Relaxed structures: P63/mmc BN(0001) on I-42d CuBS2(103)

8 cells of BN(0001) on 1 of CuBS2(103), with [11-20] along [010]; the film is strained by +0.6% and −0.6% in the plane and +0.3% along its normal. The learned potential PET-MAD placed the film on the substrate, for up to three pairs of terminations. DFT then relaxed up to 6 Å on each side of the interface, with the rest of the substrate held and the rest of the film rigid, and the same atoms of each slab alone.

The interface (62 B, 14 Cu, 48 N and 28 S atoms), relaxed in r2SCAN+rVV10:
152
Lattice="4.9743 0 0 -2.4872 8.7166 0 0 0 50.4" pbc="T T F"
S 1.217 3.011 6.663
S 0.95 0.048 7.466
B 0.415 1.846 7.674
Cu 2.372 3.895 8.389
S -1.256 5.816 8.375
B 2.723 7.382 8.493
S 4.021 2.274 8.907
Cu 2.428 0.672 9.149
S 1.145 7.501 9.384
B -0.013 5.953 9.857
S 1.003 4.37 10.157
B -0.03 2.75 10.52
S 1.23 1.325 10.953
Cu 2.493 8.133 11.084
S -0.981 6.484 11.465
Cu 2.47 4.859 11.785
S 3.721 2.995 11.985
B 2.487 1.566 12.421
S 0.981 8.635 12.742
B 0 6.988 13.064
S 1.244 5.566 13.521
Cu 0 3.695 13.706
S 1.507 2.048 14.028
Cu 0 0.401 14.349
S -1.244 7.245 14.535
B 2.487 5.824 14.992
S 3.468 4.177 15.314
B 2.487 2.53 15.635
S 3.731 1.108 16.093
Cu 0 7.953 16.278
S 1.507 6.306 16.599
Cu 0 4.659 16.921
S 1.244 2.787 17.106
B 0 1.365 17.564
S -1.506 8.435 17.885
B 2.487 6.788 18.207
S -1.244 5.366 18.664
Cu 2.487 3.494 18.849
S 3.999 1.859 19.174
Cu 2.508 0.201 19.476
S 1.249 7.043 19.696
B -0.007 5.608 20.118
S 1.005 3.985 20.479
B 0.004 2.337 20.796
S 1.254 0.885 21.207
Cu 2.47 7.747 21.482
S -0.937 6.126 21.755
Cu 2.417 4.487 22.237
S 3.731 2.605 22.272
B 2.434 1.175 22.714
B 0.422 6.514 22.988
S 1.037 8.252 23.149
Cu 0.382 3.277 23.692
S 1.211 5.302 24.03
S 1.692 1.612 24.368
Cu -0.041 0.295 24.665
N 4.822 0.047 27.04
B -1.385 8.022 27.145
N 2.336 0.04 27.225
B -0.156 1.506 27.215
B 2.33 1.493 27.242
B -0.152 5.847 27.208
B 2.333 5.846 27.192
N -1.397 6.578 27.163
N 1.091 6.579 27.205
B 1.083 8.021 27.154
N 1.086 2.221 27.313
N 3.575 2.221 27.267
B 1.09 3.672 27.28
B 3.577 3.672 27.263
N -0.154 4.4 27.258
N 2.334 4.4 27.256
B 2.341 0.013 30.475
B 4.829 0.012 30.48
N -0.147 1.461 30.482
N 2.34 1.462 30.485
B 1.097 2.191 30.484
B 3.584 2.191 30.485
N 1.09 3.641 30.488
N 3.577 3.64 30.487
B -0.154 4.37 30.484
B 2.333 4.37 30.484
N -0.154 5.82 30.478
N 2.333 5.82 30.479
B -1.397 6.549 30.475
B 1.09 6.549 30.474
N -1.389 7.999 30.471
N 1.098 7.999 30.472
N 2.338 0.024 33.746
N 4.825 0.024 33.746
B -0.149 1.473 33.746
B 2.338 1.473 33.746
N 1.094 2.203 33.746
N 3.582 2.203 33.746
B 1.094 3.653 33.746
B 3.582 3.653 33.746
N -0.149 4.382 33.746
N 2.338 4.382 33.746
B -0.149 5.832 33.746
B 2.338 5.832 33.746
N -1.393 6.561 33.746
N 1.094 6.561 33.746
B -1.393 8.011 33.746
B 1.094 8.011 33.746
B 2.34 0.021 36.994
B 4.827 0.021 36.994
N -0.147 1.47 36.993
N 2.34 1.47 36.993
B 1.096 2.2 36.994
B 3.583 2.2 36.994
N 1.096 3.649 36.993
N 3.584 3.649 36.993
B -0.147 4.379 36.994
B 2.34 4.379 36.994
N -0.147 5.828 36.993
N 2.34 5.828 36.993
B -1.391 6.558 36.994
B 1.096 6.558 36.994
N -1.391 8.008 36.993
N 1.096 8.008 36.993
N 2.329 0.019 40.363
N 4.816 0.019 40.363
B -0.158 1.468 40.363
B 2.329 1.468 40.363
N 1.086 2.198 40.363
N 3.573 2.198 40.363
B 1.086 3.647 40.363
B 3.573 3.647 40.363
N -0.158 4.377 40.363
N 2.329 4.377 40.363
B -0.158 5.826 40.363
B 2.329 5.826 40.363
N -1.401 6.556 40.363
N 1.086 6.556 40.363
B -1.401 8.005 40.363
B 1.086 8.005 40.363
B 2.354 0.018 43.684
B 4.842 0.018 43.684
N -0.133 1.467 43.685
N 2.354 1.467 43.685
B 1.111 2.197 43.684
B 3.598 2.197 43.684
N 1.111 3.646 43.685
N 3.598 3.646 43.685
B -0.133 4.376 43.684
B 2.354 4.376 43.684
N -0.133 5.825 43.685
N 2.354 5.825 43.685
B -1.376 6.555 43.684
B 1.111 6.555 43.684
N -1.376 8.005 43.685
N 1.111 8.005 43.685

The strained slab of P63/mmc BN(0001) alone (48 B and 48 N atoms), relaxed in r2SCAN+rVV10:
96
Lattice="4.9743 0 0 -2.4872 8.7166 0 0 0 30.24" pbc="T T F"
N 2.349 0.027 6.804
N 4.836 0.027 6.804
B -0.137 1.476 6.804
B 2.349 1.477 6.804
N 1.105 2.206 6.804
N 3.593 2.206 6.804
B 1.106 3.656 6.804
B 3.593 3.655 6.804
N -0.139 4.385 6.804
N 2.349 4.386 6.804
B -0.137 5.835 6.804
B 2.35 5.835 6.804
N -1.381 6.565 6.804
N 1.105 6.565 6.804
B -1.381 8.014 6.803
B 1.106 8.014 6.804
B 2.345 0.011 10.137
B 4.832 0.011 10.136
N -0.142 1.461 10.136
N 2.345 1.461 10.136
B 1.102 2.191 10.137
B 3.589 2.191 10.136
N 1.101 3.64 10.137
N 3.589 3.64 10.137
B -0.142 4.37 10.137
B 2.345 4.37 10.137
N -0.142 5.819 10.136
N 2.345 5.819 10.137
B -1.386 6.549 10.137
B 1.101 6.549 10.137
N -1.385 7.998 10.136
N 1.102 7.998 10.137
N 2.338 0.022 13.498
N 4.825 0.022 13.498
B -0.15 1.472 13.498
B 2.337 1.472 13.498
N 1.094 2.202 13.498
N 3.581 2.202 13.498
B 1.094 3.651 13.498
B 3.581 3.651 13.498
N -0.15 4.381 13.498
N 2.338 4.381 13.498
B -0.15 5.83 13.498
B 2.337 5.83 13.498
N -1.393 6.56 13.498
N 1.094 6.56 13.498
B -1.393 8.009 13.498
B 1.094 8.009 13.498
B 2.34 0.019 16.746
B 4.827 0.019 16.746
N -0.148 1.468 16.745
N 2.34 1.468 16.745
B 1.096 2.198 16.746
B 3.583 2.198 16.746
N 1.096 3.648 16.745
N 3.583 3.648 16.745
B -0.148 4.378 16.746
B 2.34 4.378 16.746
N -0.148 5.827 16.745
N 2.34 5.827 16.745
B -1.391 6.557 16.746
B 1.096 6.557 16.746
N -1.391 8.006 16.745
N 1.096 8.006 16.745
N 2.329 0.017 20.115
N 4.816 0.017 20.115
B -0.158 1.466 20.115
B 2.329 1.466 20.115
N 1.085 2.196 20.115
N 3.572 2.196 20.115
B 1.085 3.645 20.115
B 3.573 3.645 20.115
N -0.158 4.375 20.115
N 2.329 4.375 20.115
B -0.158 5.824 20.115
B 2.329 5.824 20.115
N -1.402 6.554 20.115
N 1.085 6.554 20.115
B -1.402 8.004 20.115
B 1.085 8.004 20.115
B 2.354 0.016 23.436
B 4.841 0.016 23.436
N -0.133 1.466 23.437
N 2.354 1.466 23.437
B 1.11 2.195 23.436
B 3.598 2.195 23.436
N 1.11 3.645 23.437
N 3.598 3.645 23.437
B -0.133 4.374 23.436
B 2.354 4.374 23.436
N -0.133 5.824 23.437
N 2.354 5.824 23.437
B -1.377 6.553 23.436
B 1.11 6.553 23.436
N -1.377 8.003 23.437
N 1.11 8.003 23.437

The interface (62 B, 14 Cu, 48 N and 28 S atoms), relaxed in r2SCAN+rVV10:
152
Lattice="4.9743 0 0 -2.4872 8.7166 0 0 0 50.4" pbc="T T F"
S 4.238 2.292 6.566
Cu 2.61 3.634 6.809
S 1.152 7.346 6.948
Cu 2.886 0.681 7.323
S 0.986 4.412 7.945
B 0.377 6.157 8.005
B -0.042 2.713 8.272
S 1.232 1.282 8.733
Cu 2.366 8.104 8.764
S -0.96 6.516 9.273
Cu 2.5 4.856 9.565
S 3.738 2.974 9.791
B 2.47 1.548 10.217
S 0.994 8.628 10.538
B -0.002 7.001 10.898
S 1.248 5.566 11.329
Cu 0.002 3.692 11.524
S 1.507 2.048 11.838
Cu 0 0.401 12.159
S -1.244 7.245 12.345
B 2.487 5.824 12.802
S 3.468 4.177 13.124
B 2.487 2.53 13.445
S 3.731 1.108 13.902
Cu 0 7.953 14.088
S 1.507 6.306 14.409
Cu 0 4.659 14.731
S 1.244 2.787 14.916
B 0 1.365 15.374
S -1.506 8.435 15.695
B 2.487 6.788 16.017
S -1.244 5.366 16.474
Cu 2.487 3.494 16.66
S 3.994 1.847 16.981
Cu 2.487 0.2 17.302
S 1.244 7.045 17.488
B 0 5.623 17.945
S 0.981 3.976 18.267
B -0.003 2.326 18.596
S 1.23 0.89 19.017
Cu 2.474 7.747 19.231
S -0.987 6.112 19.55
Cu 2.473 4.46 19.928
S 3.718 2.567 20.07
B 2.45 1.137 20.489
S 0.997 8.235 20.847
B -0.008 6.646 21.149
S 1.157 5.102 21.623
Cu -0.092 3.245 21.91
S 1.521 1.628 22.093
B 2.73 5.215 22.544
Cu 2.462 8.63 22.575
S -1.225 6.766 22.655
B 2.92 2.043 23.301
S 3.411 3.845 23.587
S 3.783 0.869 24.248
N 1.318 2.445 27.247
B 1.317 3.894 27.231
B 3.805 3.895 27.242
N 0.074 4.625 27.219
N 2.561 4.625 27.221
B 0.074 6.075 27.227
B 2.561 6.075 27.228
N -1.169 6.805 27.233
N 1.318 6.805 27.234
N 0.074 0.267 27.294
N 2.561 0.267 27.302
B 0.073 1.716 27.272
B 2.562 1.716 27.281
N 3.804 2.448 27.282
B -1.17 8.255 27.275
B 1.318 8.255 27.278
B 0.083 0.246 30.535
B 2.57 0.246 30.535
N 0.083 1.695 30.536
N 2.57 1.695 30.536
B 1.327 2.425 30.533
B 3.814 2.425 30.533
N 1.327 3.874 30.528
N 3.814 3.874 30.529
B 0.083 4.604 30.528
B 2.571 4.604 30.528
N 0.084 6.053 30.528
N 2.571 6.054 30.528
B -1.16 6.783 30.531
B 1.327 6.783 30.531
N -1.16 8.232 30.536
N 1.327 8.232 30.535
N 0.088 0.271 33.832
N 2.575 0.271 33.832
B 0.088 1.72 33.832
B 2.575 1.72 33.832
N 1.332 2.45 33.832
N 3.819 2.45 33.832
B 1.332 3.899 33.832
B 3.819 3.899 33.832
N 0.088 4.629 33.832
N 2.575 4.629 33.832
B 0.088 6.078 33.832
B 2.575 6.078 33.832
N -1.155 6.808 33.832
N 1.332 6.808 33.832
B -1.155 8.257 33.832
B 1.332 8.257 33.832
B 0.09 0.267 37.08
B 2.577 0.267 37.08
N 0.09 1.716 37.079
N 2.577 1.716 37.079
B 1.334 2.446 37.08
B 3.821 2.446 37.08
N 1.334 3.896 37.079
N 3.821 3.896 37.079
B 0.09 4.625 37.08
B 2.577 4.625 37.08
N 0.09 6.075 37.079
N 2.577 6.075 37.079
B -1.153 6.805 37.08
B 1.334 6.805 37.08
N -1.153 8.254 37.079
N 1.334 8.254 37.079
N 0.08 0.265 40.449
N 2.567 0.265 40.449
B 0.08 1.714 40.449
B 2.567 1.714 40.449
N 1.323 2.444 40.449
N 3.81 2.444 40.449
B 1.323 3.893 40.449
B 3.81 3.893 40.449
N 0.08 4.623 40.449
N 2.567 4.623 40.449
B 0.08 6.072 40.449
B 2.567 6.072 40.449
N -1.164 6.803 40.449
N 1.323 6.803 40.449
B -1.164 8.252 40.449
B 1.323 8.252 40.449
B 0.105 0.264 43.769
B 2.592 0.264 43.769
N 0.105 1.714 43.771
N 2.592 1.714 43.771
B 1.348 2.443 43.769
B 3.835 2.443 43.769
N 1.348 3.893 43.771
N 3.835 3.893 43.771
B 0.105 4.622 43.769
B 2.592 4.622 43.769
N 0.105 6.072 43.771
N 2.592 6.072 43.771
B -1.139 6.801 43.769
B 1.348 6.801 43.769
N -1.139 8.251 43.771
N 1.348 8.251 43.771
